Relaxed structures: Im-3m V(100) on Pm-3m TiRu(100)

1 cell of V(100) on 1 of TiRu(100), with [010] along [010]; the film is strained by +2.8% and +2.8% in the plane and −2.7% along its normal. The learned potential PET-MAD placed the film on the substrate, for up to three pairs of terminations. DFT then relaxed up to 6 Å on each side of the interface, with the rest of the substrate held and the rest of the film rigid, and the same atoms of each slab alone.

The interface (Ru4Ti4V8), relaxed in r2SCAN+rVV10:
16
Lattice="3.0636 0 0 0 3.0636 0 0 0 35.84" pbc="T T F"
Ti 0.002 0.002 6.885
Ru 1.532 1.528 8.297
Ti 0.001 0 9.885
Ru 1.533 1.531 11.393
Ti 0.001 3.063 12.915
Ru 1.534 1.532 14.449
Ti 0.002 0.001 15.961
Ru 1.535 1.533 17.507
V 0.003 0.002 18.966
V 1.541 1.533 20.447
V 0.018 3.062 21.85
V 1.56 1.529 23.331
V 0.033 3.061 24.74
V 1.564 1.529 26.225
V 0.033 3.059 27.691
V 1.564 1.525 28.953

The strained slab of Im-3m V(100) alone (V8), relaxed in r2SCAN+rVV10:
8
Lattice="3.0636 0 0 0 3.0636 0 0 0 23.04" pbc="T T F"
V 0.034 0 6.618
V 1.567 1.533 7.85
V 0.036 0.002 9.316
V 1.569 1.535 10.801
V 0.038 0.004 12.218
V 1.569 1.535 13.702
V 0.037 0.002 15.168
V 1.569 1.531 16.43

The interface (Ru4Ti4V8), relaxed in r2SCAN+rVV10:
16
Lattice="3.0636 0 0 0 3.0636 0 0 0 35.84" pbc="T T F"
Ru 1.532 1.531 6.913
Ti 3.062 3.061 8.144
Ru 1.532 1.531 9.792
Ti 3.062 3.063 11.253
Ru 1.531 1.531 12.821
Ti 0 0.001 14.316
Ru 1.533 1.534 15.87
Ti 0.001 0 17.362
V 1.533 1.533 19.042
V 0.016 0.035 20.389
V 1.568 1.602 21.851
V 0.052 0.087 23.315
V 1.595 1.629 24.742
V 0.063 0.096 26.227
V 1.595 1.627 27.693
V 0.063 0.093 28.955
